Relaxed structures from a DFT study of interstitial Zn at the As core of the 30° Shockley partial in GaAs (F-43m)

They can include metastable forms and reference structures, such as a clean host or a free molecule. Learned potentials proposed many of the starting structures, and made any amorphous part.

The defect in the dipole's cell (As288Ga288Zn, charge +2), relaxed in r2SCAN:
577
Lattice="21.4436 -19.6645 0.9696 20.3312 19.6645 -0.8532 0 0 16.0337" pbc="T T T"
As 12.503 9.427 -0.359
Ga 28.724 10.217 -0.287
As 17.207 6.138 -0.184
As 24.156 6.12 -0.153
Ga 19.532 6.945 -0.151
Ga 26.462 6.932 -0.206
As 19.493 9.396 -0.164
As 26.428 9.385 -0.211
Ga 14.842 10.228 -0.233
Ga 21.81 10.203 -0.159
As 14.858 12.683 -0.205
Ga 24.11 13.464 -0.154
Ga 17.295 3.691 -0.122
Ga 24.227 3.668 -0.098
As 21.801 12.658 -0.124
Ga 17.19 13.491 -0.132
As 24.121 15.922 -0.08
Ga 15.25 0.41 0.041
Ga 22.035 0.398 0.044
As 17.248 15.945 -0.047
Ga 19.575 16.776 -0.02
As 12.999 -0.454 0.105
Ga 26.862 -2.858 0.236
Ga 13.002 -2.918 0.285
As 29.293 -6.933 0.403
As 31.642 -3.585 0.395
Ga 10.722 -6.299 0.479
Ga 31.623 -6.064 0.496
As 10.75 -3.866 0.473
As 8.389 -7.007 0.593
Ga 6.081 -2.935 0.704
As 6.113 -0.45 0.822
Ga 33.998 -2.806 0.861
Ga 3.87 0.434 0.956
As 41.218 -0.424 1.099
Ga 38.927 0.413 1.16
As 4.183 2.879 1.204
As 34.16 -0.365 1.279
Zn 9.143 1.908 1.303
Ga 6.502 3.731 1.281
As 6.628 6.17 1.378
Ga 34.487 3.748 1.506
As 34.525 6.19 1.536
As 9.598 -0.575 1.639
Ga 8.971 6.952 1.575
Ga 11.332 10.263 1.621
As 11.488 2.825 1.724
As 32.19 2.994 1.675
As 13.701 6.156 1.726
Ga 29.91 6.991 1.671
As 29.892 9.433 1.693
Ga 13.885 3.723 1.795
Ga 27.684 3.675 1.85
As 27.625 6.132 1.79
Ga 16.045 6.96 1.809
As 16.007 9.411 1.786
As 22.964 9.387 1.842
Ga 18.336 10.217 1.839
Ga 25.274 10.194 1.803
As 25.258 12.65 1.834
As 18.446 2.857 1.91
As 25.387 2.853 1.91
Ga 20.762 3.672 1.92
As 20.688 6.123 1.862
Ga 23.002 6.934 1.852
As 18.339 12.671 1.875
Ga 20.659 13.484 1.892
As 23.224 -0.421 2.047
As 30.043 -0.41 1.954
Ga 25.525 0.401 2.008
As 20.702 15.941 1.976
Ga 23.014 16.766 1.957
As 16.289 -0.417 2.108
Ga 11.847 0.357 2.066
Ga 18.591 0.409 2.067
As 18.725 -16.788 2.21
Ga 21.031 -15.953 2.178
As 21.045 -3.686 2.189
Ga 16.419 -2.872 2.213
Ga 23.358 -2.871 2.191
As 21.098 -13.5 2.253
Ga 16.494 -12.669 2.313
Ga 23.411 -12.675 2.264
As 16.5 -10.219 2.335
As 23.444 -10.223 2.291
Ga 18.807 -9.404 2.291
Ga 25.766 -9.408 2.334
As 18.789 -6.952 2.273
As 25.766 -6.955 2.306
Ga 21.1 -6.137 2.257
As 14.122 -3.705 2.303
As 28.052 -3.678 2.284
Ga 30.373 -2.82 2.321
Ga 14.159 -6.163 2.35
Ga 28.09 -6.132 2.379
Ga 9.525 -3.06 2.423
Ga 32.168 0.654 2.377
As 30.448 -10.246 2.489
Ga 11.875 -9.444 2.465
As 11.862 -6.994 2.496
As 32.793 -6.93 2.537
Ga 7.231 -6.22 2.614
As 7.222 -3.758 2.67
Ga 35.137 -6.146 2.758
As 35.188 -3.69 2.843
Ga 7.292 0.381 2.796
Ga 37.543 -2.888 2.937
As 2.825 -0.43 2.975
Ga 0.536 0.421 3.035
As 37.787 -0.436 3.147
Ga 35.503 0.367 3.244
As 7.757 2.831 3.28
As 35.614 2.856 3.46
As 10.162 6.092 3.605
Ga 33.377 6.988 3.56
Ga 10.225 3.624 3.688
Ga 31.085 3.845 3.689
As 31.051 6.26 3.679
Ga 12.507 6.944 3.715
As 12.497 9.412 3.653
Ga 28.737 10.215 3.717
As 28.844 2.859 3.841
As 17.201 6.13 3.83
Ga 26.47 6.942 3.799
As 19.494 9.394 3.845
As 26.433 9.396 3.797
Ga 14.834 10.226 3.78
As 14.846 12.686 3.807
As 14.948 2.852 3.862
As 21.925 2.852 3.934
Ga 17.283 3.679 3.897
Ga 24.228 3.668 3.908
As 24.164 6.122 3.854
Ga 19.527 6.941 3.86
Ga 21.812 10.205 3.851
As 21.812 12.662 3.884
Ga 17.18 13.49 3.882
Ga 24.123 13.472 3.858
As 24.16 15.935 3.932
Ga 22.07 0.401 4.041
Ga 28.915 0.378 3.98
As 17.229 15.944 3.974
Ga 19.555 16.774 3.995
As 19.773 -0.418 4.062
As 26.629 -0.424 4.056
Ga 15.078 0.402 4.083
As 22.173 -16.783 4.177
Ga 17.573 -15.962 4.232
Ga 24.489 -15.939 4.191
As 17.581 -3.691 4.216
As 24.532 -3.692 4.219
Ga 19.884 -2.87 4.184
As 12.747 -0.444 4.21
As 17.635 -13.504 4.3
As 24.572 -13.49 4.273
Ga 19.941 -12.68 4.266
Ga 26.893 -12.666 4.341
As 19.961 -10.225 4.293
Ga 22.275 -9.407 4.291
As 15.328 -6.964 4.34
As 22.264 -6.955 4.271
Ga 17.633 -6.144 4.279
Ga 24.584 -6.143 4.296
Ga 12.952 -2.897 4.298
Ga 26.85 -2.866 4.253
As 13.048 -10.239 4.437
As 26.946 -10.212 4.355
Ga 15.348 -9.414 4.351
As 29.297 -6.928 4.41
As 31.659 -3.582 4.399
Ga 29.28 -9.395 4.466
Ga 10.668 -6.149 4.485
Ga 31.629 -6.061 4.502
As 10.638 -3.65 4.505
As 8.383 -6.996 4.604
Ga 6.143 -2.941 4.738
Ga 34.038 -2.843 4.854
As 6.374 -0.471 4.883
Ga 32.255 0.649 4.86
Ga 4.05 0.413 4.951
As 41.147 -0.425 5.129
Ga 38.857 0.416 5.202
As 4.231 2.872 5.205
As 34.378 -0.431 5.274
Ga 6.542 3.727 5.363
As 6.644 6.169 5.372
Ga 34.509 3.753 5.485
As 34.533 6.194 5.544
As 32.228 2.974 5.638
Ga 8.99 6.95 5.578
Ga 11.331 10.266 5.63
As 13.687 6.123 5.743
Ga 29.904 7 5.709
As 29.89 9.439 5.713
As 11.406 2.782 5.752
Ga 13.746 3.667 5.828
Ga 27.675 3.679 5.827
As 27.619 6.135 5.798
Ga 16.025 6.945 5.818
As 16.002 9.399 5.793
Ga 18.332 10.21 5.846
Ga 25.271 10.188 5.813
As 25.254 12.64 5.849
As 30.244 -0.352 5.948
As 18.45 2.857 5.919
As 25.38 2.853 5.919
Ga 20.763 3.671 5.927
As 20.689 6.122 5.869
Ga 23.002 6.931 5.858
As 22.962 9.383 5.85
As 18.341 12.664 5.879
Ga 20.66 13.482 5.897
Ga 18.606 0.407 6.039
Ga 25.487 0.4 6.047
As 20.707 15.939 5.975
Ga 23.018 16.772 5.956
As 16.311 -0.422 6.059
As 23.197 -0.425 6.074
As 18.71 -16.786 6.223
Ga 21.02 -15.951 6.192
As 21.042 -3.687 6.204
Ga 16.416 -2.876 6.207
Ga 23.354 -2.875 6.204
As 21.094 -13.497 6.264
Ga 16.5 -12.666 6.319
Ga 23.407 -12.668 6.277
As 16.502 -10.216 6.348
As 23.445 -10.217 6.3
Ga 18.808 -9.404 6.303
Ga 25.768 -9.399 6.348
As 18.787 -6.952 6.287
As 25.774 -6.944 6.316
Ga 14.163 -6.167 6.345
Ga 21.098 -6.139 6.27
As 14.122 -3.713 6.285
As 28.075 -3.658 6.289
Ga 30.401 -2.783 6.319
Ga 11.625 0.371 6.28
Ga 11.875 -9.447 6.439
As 11.864 -7.001 6.435
Ga 28.102 -6.117 6.386
As 30.451 -10.247 6.494
As 32.79 -6.928 6.547
Ga 7.225 -6.23 6.636
Ga 9.515 -3.014 6.63
As 7.223 -3.787 6.721
Ga 35.131 -6.143 6.778
As 35.173 -3.686 6.879
As 2.852 -0.422 6.925
Ga 37.522 -2.876 6.958
Ga 0.563 0.422 6.995
Ga 7.356 0.439 6.975
As 37.701 -0.417 7.201
As 9.515 -0.619 7.259
Ga 35.406 0.446 7.334
As 7.768 2.854 7.309
As 35.597 2.904 7.482
As 10.161 6.096 7.615
Ga 33.37 6.992 7.566
Ga 10.159 3.626 7.652
Ga 31.086 3.726 7.675
As 31.07 6.179 7.677
Ga 12.498 6.949 7.715
As 12.498 9.416 7.659
Ga 28.724 10.214 7.73
As 28.815 2.882 7.839
As 17.204 6.136 7.835
Ga 26.462 6.93 7.811
As 26.428 9.382 7.807
Ga 14.836 10.222 7.786
As 14.856 12.679 7.812
Ga 29.002 0.439 7.912
As 21.92 2.849 7.945
As 14.96 2.854 7.855
Ga 17.277 3.687 7.9
Ga 24.226 3.667 7.918
As 24.156 6.119 7.864
Ga 19.527 6.943 7.866
As 19.492 9.395 7.854
Ga 21.809 10.203 7.859
As 21.803 12.658 7.894
Ga 17.187 13.489 7.885
Ga 24.111 13.468 7.866
As 24.13 15.925 7.941
As 26.702 -0.411 8.032
As 17.245 15.944 7.971
Ga 19.573 16.776 7.998
As 19.731 -0.417 8.079
Ga 15.224 0.415 8.065
Ga 22.034 0.397 8.06
As 22.184 -16.783 8.174
Ga 17.573 -15.956 8.249
Ga 24.504 -15.945 8.193
As 17.564 -3.686 8.225
As 24.542 -3.686 8.226
Ga 19.87 -2.868 8.193
As 12.977 -0.46 8.155
As 17.634 -13.499 8.312
As 24.58 -13.494 8.272
Ga 19.941 -12.678 8.278
Ga 26.906 -12.679 8.35
As 19.965 -10.224 8.303
Ga 22.278 -9.405 8.302
As 22.27 -6.953 8.28
Ga 17.62 -6.141 8.289
Ga 24.59 -6.139 8.305
Ga 12.989 -2.924 8.303
Ga 26.861 -2.858 8.253
As 13.027 -10.221 8.444
As 26.949 -10.222 8.361
Ga 15.336 -9.414 8.36
As 15.313 -6.961 8.351
As 29.293 -6.931 8.419
As 31.642 -3.584 8.411
Ga 29.281 -9.4 8.471
Ga 10.728 -6.314 8.486
Ga 31.623 -6.062 8.513
As 10.758 -3.901 8.489
As 8.392 -7.015 8.613
Ga 6.09 -2.913 8.737
Ga 33.998 -2.805 8.878
As 6.128 -0.434 8.878
Ga 3.891 0.443 8.985
As 41.213 -0.425 9.117
Ga 38.924 0.413 9.177
As 4.212 2.884 9.224
As 34.16 -0.364 9.295
Ga 6.562 3.699 9.291
As 6.636 6.15 9.393
Ga 34.486 3.75 9.524
As 34.523 6.193 9.554
Ga 8.978 6.947 9.576
Ga 11.33 10.265 9.635
As 11.438 2.813 9.703
As 32.189 2.995 9.692
As 13.699 6.138 9.739
Ga 29.91 6.989 9.688
As 29.892 9.43 9.71
As 9.588 -0.627 9.782
Ga 13.757 3.686 9.813
As 27.624 6.13 9.806
Ga 16.03 6.954 9.823
As 16.005 9.406 9.802
Ga 25.273 10.193 9.819
As 25.261 12.647 9.85
As 18.444 2.857 9.925
As 25.387 2.852 9.926
Ga 20.758 3.671 9.936
Ga 27.684 3.674 9.866
As 20.687 6.123 9.878
Ga 23 6.933 9.869
As 22.964 9.386 9.858
Ga 18.332 10.215 9.855
As 18.339 12.67 9.891
Ga 20.657 13.484 9.909
As 30.042 -0.409 9.972
Ga 25.525 0.4 10.025
As 20.701 15.94 9.993
Ga 23.013 16.766 9.971
As 16.288 -0.416 10.122
As 23.224 -0.422 10.062
Ga 11.77 0.397 10.082
Ga 18.588 0.409 10.082
As 18.726 -16.788 10.227
Ga 21.033 -15.953 10.195
As 21.045 -3.686 10.205
Ga 16.415 -2.87 10.23
Ga 23.358 -2.872 10.208
As 21.1 -13.5 10.271
Ga 16.493 -12.668 10.33
Ga 23.415 -12.678 10.282
As 23.445 -10.225 10.309
Ga 18.806 -9.404 10.308
As 18.788 -6.952 10.29
As 25.767 -6.958 10.326
Ga 21.099 -6.137 10.274
As 14.122 -3.708 10.319
As 28.052 -3.678 10.301
Ga 30.372 -2.82 10.337
As 16.499 -10.218 10.353
Ga 25.768 -9.413 10.356
Ga 14.158 -6.164 10.367
Ga 28.09 -6.131 10.396
Ga 9.553 -3.02 10.417
Ga 32.168 0.655 10.394
As 30.449 -10.248 10.503
Ga 11.876 -9.449 10.482
As 11.865 -7.005 10.507
As 32.793 -6.929 10.553
Ga 7.231 -6.213 10.629
As 7.249 -3.765 10.681
Ga 7.496 0.4 10.749
Ga 35.136 -6.145 10.774
As 35.187 -3.69 10.86
Ga 37.541 -2.888 10.954
As 2.815 -0.43 10.984
Ga 0.532 0.42 11.051
As 37.785 -0.436 11.163
Ga 35.502 0.368 11.26
As 7.814 2.815 11.266
As 35.613 2.857 11.477
Ga 10.179 3.613 11.613
As 10.171 6.087 11.608
Ga 33.376 6.991 11.58
Ga 31.084 3.845 11.707
As 31.05 6.261 11.697
Ga 12.504 6.948 11.712
As 12.499 9.416 11.666
Ga 28.737 10.213 11.733
As 17.2 6.129 11.842
Ga 26.469 6.942 11.816
As 26.433 9.394 11.813
Ga 14.834 10.228 11.794
As 14.847 12.687 11.823
As 14.944 2.857 11.854
As 21.925 2.852 11.949
As 28.843 2.859 11.858
Ga 17.273 3.678 11.908
Ga 24.228 3.668 11.924
As 24.164 6.122 11.87
Ga 19.525 6.941 11.875
As 19.494 9.394 11.86
Ga 21.812 10.206 11.866
As 21.814 12.663 11.9
Ga 17.179 13.49 11.898
Ga 24.126 13.476 11.87
As 24.171 15.939 11.942
Ga 28.915 0.378 11.997
As 17.229 15.945 11.99
Ga 19.553 16.773 12.01
As 19.776 -0.418 12.075
As 26.629 -0.424 12.074
Ga 15.079 0.413 12.093
Ga 22.071 0.402 12.057
As 22.175 -16.784 12.193
Ga 17.572 -15.961 12.248
Ga 24.496 -15.946 12.196
As 17.58 -3.691 12.231
As 24.532 -3.692 12.236
Ga 19.884 -2.87 12.2
As 12.754 -0.439 12.191
As 17.634 -13.503 12.316
As 24.577 -13.496 12.29
Ga 19.941 -12.68 12.282
As 19.961 -10.225 12.31
Ga 22.274 -9.407 12.308
As 22.264 -6.955 12.288
Ga 17.631 -6.143 12.296
Ga 24.583 -6.144 12.313
Ga 12.949 -2.893 12.311
Ga 26.849 -2.866 12.27
Ga 26.906 -12.687 12.354
As 26.95 -10.227 12.376
Ga 15.347 -9.413 12.369
As 15.327 -6.964 12.357
As 29.297 -6.929 12.426
As 31.658 -3.582 12.416
As 13.046 -10.235 12.459
Ga 29.28 -9.396 12.476
Ga 10.673 -6.161 12.496
Ga 31.628 -6.061 12.517
As 10.647 -3.68 12.496
As 8.384 -7 12.616
Ga 6.155 -2.922 12.726
As 6.385 -0.448 12.802
Ga 34.038 -2.843 12.871
Ga 4.061 0.404 12.944
Ga 32.254 0.649 12.878
As 41.143 -0.426 13.144
Ga 38.855 0.416 13.219
As 4.227 2.86 13.226
Ga 6.547 3.684 13.188
As 34.378 -0.431 13.291
As 6.651 6.13 13.401
Ga 34.508 3.753 13.502
As 34.533 6.194 13.562
Ga 8.986 6.953 13.558
Ga 11.332 10.267 13.64
As 11.42 2.783 13.7
As 32.228 2.974 13.655
As 13.691 6.128 13.746
Ga 29.904 7.002 13.727
As 29.889 9.441 13.731
Ga 13.756 3.674 13.818
Ga 27.675 3.68 13.845
As 27.62 6.136 13.815
Ga 16.03 6.947 13.829
As 16.004 9.402 13.807
Ga 25.271 10.188 13.828
As 18.453 2.857 13.927
As 25.379 2.853 13.936
Ga 20.765 3.672 13.942
As 20.689 6.123 13.885
Ga 23.002 6.932 13.874
As 22.962 9.384 13.866
Ga 18.333 10.211 13.861
As 25.253 12.64 13.862
As 18.342 12.665 13.895
Ga 20.661 13.482 13.911
As 30.244 -0.352 13.966
As 20.707 15.939 13.989
Ga 23.019 16.769 13.962
As 16.321 -0.422 14.064
As 23.197 -0.424 14.09
Ga 18.613 0.409 14.053
Ga 25.487 0.4 14.064
As 18.709 -16.786 14.239
Ga 21.018 -15.951 14.204
As 21.042 -3.687 14.22
Ga 16.419 -2.875 14.224
Ga 23.354 -2.873 14.22
Ga 11.658 0.38 14.247
As 21.093 -13.497 14.28
Ga 16.5 -12.666 14.336
Ga 23.407 -12.669 14.288
As 23.445 -10.217 14.316
Ga 18.808 -9.403 14.32
As 18.787 -6.952 14.304
As 25.774 -6.947 14.332
Ga 21.098 -6.138 14.286
As 14.123 -3.71 14.298
As 28.075 -3.659 14.306
Ga 30.401 -2.783 14.336
As 16.501 -10.216 14.365
Ga 25.769 -9.402 14.361
Ga 14.163 -6.165 14.363
Ga 28.102 -6.118 14.402
As 30.45 -10.246 14.507
Ga 11.873 -9.441 14.464
As 11.861 -6.991 14.46
As 32.79 -6.927 14.563
Ga 7.223 -6.23 14.643
Ga 9.522 -3.048 14.603
As 7.22 -3.784 14.72
Ga 35.131 -6.142 14.794
As 35.173 -3.686 14.895
As 2.853 -0.425 14.922
Ga 7.336 0.39 14.911
Ga 37.522 -2.876 14.975
Ga 0.562 0.421 15.007
As 9.534 -0.635 15.165
As 37.702 -0.417 15.219
Ga 35.406 0.445 15.352
As 7.775 2.838 15.353
As 35.597 2.902 15.498
Ga 10.226 3.726 15.557
As 10.165 6.156 15.628
Ga 33.37 6.993 15.585
Ga 31.086 3.726 15.692
As 31.07 6.179 15.694
Ga 12.523 6.965 15.718
As 14.976 2.85 15.846
Ga 29.002 0.439 15.929
As 28.815 2.883 15.856
As 26.702 -0.411 16.05
As 21.921 2.85 15.961
As 19.732 -0.417 16.096
As 22.179 -16.784 16.189
Ga 24.494 -15.941 16.198
As 17.565 -3.686 16.242
As 24.542 -3.685 16.242
Ga 19.872 -2.868 16.21
Ga 17.573 -15.957 16.265
As 17.634 -13.5 16.328
As 24.575 -13.493 16.288
Ga 19.941 -12.678 16.293
As 19.965 -10.224 16.319
Ga 22.278 -9.405 16.317
As 22.27 -6.952 16.296
Ga 17.621 -6.141 16.306
Ga 24.59 -6.137 16.319
Ga 26.901 -12.684 16.355
As 26.948 -10.226 16.375
Ga 15.336 -9.413 16.378
As 15.313 -6.96 16.368
As 13.028 -10.219 16.464
Ga 29.279 -9.403 16.485
